Relaxed structures: In0.6875Ga0.3125As/In0.375Al0.625As0.5Sb0.5 on In0.9375Al0.0625As(001)

Each layer is strained to the substrate's lattice, and an alloy is one quasirandom cell.

Bulk In0.6875Ga0.3125As, strained in its (001) plane (16 As, 5 Ga and 11 In atoms), relaxed in r2SCAN+rVV10:
32
Lattice="8.5701 0 0 0 8.5701 0 0 0 11.6721" pbc="T T T"
In 4.304 4.302 0.647
In 8.552 4.303 0.642
In 8.553 8.55 0.65
Ga 4.305 8.554 0.651
As 2.255 0.002 2.072
As 2.143 4.281 2.13
As 6.317 8.559 2.104
As 6.429 4.29 2.163
In 2.184 2.14 3.648
In 2.187 6.429 3.637
In 6.39 6.429 3.648
In 6.388 2.138 3.659
As 0.003 2.133 5.133
As 8.566 6.437 5.1
As 4.297 6.327 5.222
As 4.282 2.245 5.255
In 8.551 4.304 6.645
In 4.303 8.554 6.644
In 8.549 8.552 6.637
Ga 4.298 4.306 6.662
As 6.32 4.286 8.136
As 2.245 4.383 8.059
As 2.14 8.473 8.108
As 6.426 0.002 8.186
In 2.175 2.144 9.484
Ga 6.389 2.138 9.492
Ga 2.178 6.432 9.476
Ga 6.395 6.434 9.484
As 8.47 2.151 10.828
As 0.003 6.416 10.75
As 4.38 2.047 10.939
As 4.286 6.522 10.861

Bulk In0.375Al0.625As0.5Sb0.5, strained in its (001) plane (10 Al, 8 As, 6 In and 8 Sb atoms), relaxed in r2SCAN+rVV10:
32
Lattice="8.5701 0 0 0 8.5701 0 0 0 12.0751" pbc="T T T"
In 4.353 4.295 0.581
Al 8.472 4.424 0.677
Al 4.289 8.531 0.685
In 0.028 8.464 0.787
As 6.484 4.338 2.111
As 6.298 8.537 2.097
Sb 2.083 4.402 2.222
As 2.306 8.432 2.182
In 6.397 2.143 3.563
In 2.176 2.015 3.684
In 6.323 6.449 3.693
Al 2.292 6.559 3.791
Sb 8.525 2.005 5.323
As 4.239 6.477 5.335
Sb 0.066 6.558 5.253
Sb 4.329 2.14 5.419
Al 4.279 4.442 6.75
In 0.016 4.297 6.863
Al 4.376 8.453 6.862
Al 8.433 8.541 6.976
Sb 6.3 4.314 8.441
Sb 2.145 8.534 8.363
As 6.38 8.509 8.375
Sb 2.281 4.316 8.462
Al 6.296 1.997 9.804
Al 2.281 2.107 9.908
Al 6.4 6.538 9.903
Al 2.147 6.454 10.002
As 8.53 6.38 11.245
As 4.311 1.987 11.305
Sb 8.55 2.201 11.271
As 4.304 6.562 11.267

A superlattice of the two layers (13 Al, 36 As, 6 Ga, 29 In and 12 Sb atoms), relaxed in r2SCAN:
96
Lattice="8.5701 0 0 0 8.5701 0 0 0 35.6248" pbc="T T T"
In 0.027 4.322 0.701
In 4.255 4.4 0.664
Ga 4.281 8.504 0.695
In 8.558 8.55 0.856
As 2.154 4.307 2.219
As 6.414 4.312 2.152
As 6.27 8.548 2.182
As 2.284 8.559 2.189
In 2.205 2.152 3.709
In 6.359 2.167 3.674
In 2.188 6.429 3.74
In 6.382 6.409 3.698
As 8.558 2.139 5.137
As 8.549 6.438 5.151
As 4.291 2.253 5.307
As 4.307 6.319 5.285
Ga 4.299 4.303 6.703
In 8.54 4.294 6.666
In 4.306 8.555 6.677
In 8.536 8.568 6.657
As 2.238 4.377 8.067
As 2.132 8.474 8.122
As 6.426 0.005 8.211
As 6.316 4.281 8.153
In 2.172 2.148 9.488
Ga 6.383 2.143 9.501
Ga 2.174 6.421 9.473
Ga 6.391 6.426 9.486
As 8.568 6.385 10.732
As 8.464 2.175 10.811
As 4.376 2.048 10.936
As 4.283 6.515 10.857
In 8.552 8.545 12.229
In 4.311 4.298 12.315
In 8.536 4.301 12.334
Ga 4.3 8.553 12.306
As 2.21 0.001 13.666
As 6.356 8.552 13.696
As 2.149 4.269 13.786
As 6.413 4.278 13.863
In 2.158 6.449 15.235
In 2.145 2.105 15.265
In 6.421 2.076 15.299
In 6.409 6.469 15.279
As 4.268 2.008 16.81
As 0.012 2.192 16.827
As 0.006 6.354 16.755
As 4.274 6.529 16.78
Al 8.515 4.309 18.138
In 4.315 4.28 18.155
Al 4.273 8.537 18.191
In 0.034 8.52 18.258
As 6.516 4.309 19.567
As 6.305 8.544 19.56
As 2.293 8.439 19.67
Sb 2.051 4.377 19.761
In 6.401 2.137 21.032
In 6.359 6.437 21.128
In 2.187 1.992 21.194
Al 2.278 6.563 21.262
Sb 0.068 6.562 22.723
Sb 8.521 1.996 22.791
As 4.258 6.476 22.757
Sb 4.348 2.137 22.89
Al 4.287 4.452 24.179
In 0.021 4.293 24.307
Al 4.387 8.44 24.297
Al 8.432 8.541 24.431
Sb 2.154 8.534 25.787
As 6.381 8.508 25.805
Sb 2.293 4.32 25.884
Sb 6.301 4.318 25.864
Al 6.3 2.001 27.21
Al 2.291 2.11 27.317
Al 6.405 6.539 27.311
Al 2.155 6.455 27.412
As 8.533 6.375 28.633
As 4.322 1.988 28.7
Sb 8.553 2.217 28.663
As 4.314 6.573 28.659
In 4.375 4.302 30.021
Al 8.466 4.434 30.147
Al 4.297 8.537 30.145
In 0.028 8.467 30.221
As 6.313 8.54 31.54
Sb 2.105 4.425 31.633
As 6.476 4.356 31.58
As 2.297 8.439 31.605
In 6.409 2.14 33
In 2.17 2.038 33.067
In 6.305 6.477 33.161
Al 2.308 6.567 33.203
Sb 0.094 6.502 34.638
Sb 8.554 2.093 34.722
Sb 4.306 2.07 34.795
As 4.211 6.556 34.771
